V7Ir (Im-3m)

This crystal was derived from V7Rh (Im-3m; itself a constructed crystal) by replacing Rh by Ir.

How was it computed?
We optimised the atoms and lattice with plane-wave r2SCAN in our DFT code, keeping the symmetry. For comparison we relaxed it with the hybrid HSE06 (our DFT code), PBEsol (our DFT code) and the machine-learned potential PET-OMAD-S.

Computing times, on virtual CPUs of a shared AMD EPYC server
Method | k-points | One run
r2SCAN (our DFT code) | 9×9×9 | 27 s on 1 CPU
r2SCAN (VASP) | 9×9×9 | not given
PBEsol (our DFT code) | 9×9×9 | 13 s on 1 CPU
r2SCAN+SOC (our DFT code) | 9×9×9 | 53 s on 1 CPU
HSE06 (our DFT code) | 7×7×7 | 26 s on 6 CPUs
PET-OMAD-S | n/a | under 1 s on 1 CPU
One run is the wall time to compute the 8-atom cell from scratch, at fixed geometry with those k-points, plus any analysis of its bands, orbitals and charges, which differs between methods.

HSE06 tends to make a metal's bands too wide and its moments too large, so a GGA is often nearer to measurement. The density of states is a broadened average over interpolated bands, and can be 20% or more from the value at the Fermi level itself.

Where are the atoms?
The crystal is cubic (Im-3m). Its primitive cell in fractional coordinates:
a, b, c = 5.16, 5.16, 5.16 Å; α, β, γ = 109.47°, 109.47°, 109.47°
V 0 0.5 0.5
V 0.5 0 0.5
V 0.5 0.5 0
V 0.5 0.5 0.5
V 0.5 0 0
V 0 0 0.5
V 0 0.5 0
Ir 0 0 0

What does the calculation predict?
Property | r2SCAN | HSE06 | PBEsol | PET-OMAD-S
Formation energy (eV/atom) | −0.298 | −0.340 | −0.268 | −0.272
Volume per atom (Å³) | 13.22 | 13.00 | 12.95 | 12.97
Bulk modulus (GPa) | 225 | n/a | 230 | 204
Density of states at E_F (states/eV per atom) | 1.18 | 0.95 | 1.16 | n/a
Shear modulus (GPa) | 38 | n/a | 56 | 62
Debye temperature from elasticity (K) | 302 | n/a | 361 | 378
Highest phonon at Γ (cm⁻¹) | n/a | 314 | 311 | 302

It has no band gap in r2SCAN, and the states at the Fermi level are mainly V d. It has none in HSE06 either.

What is known of its stability?
At 0 K, PBEsol finds no imaginary vibration at the zone centre, though HSE06 finds it unstable against strain.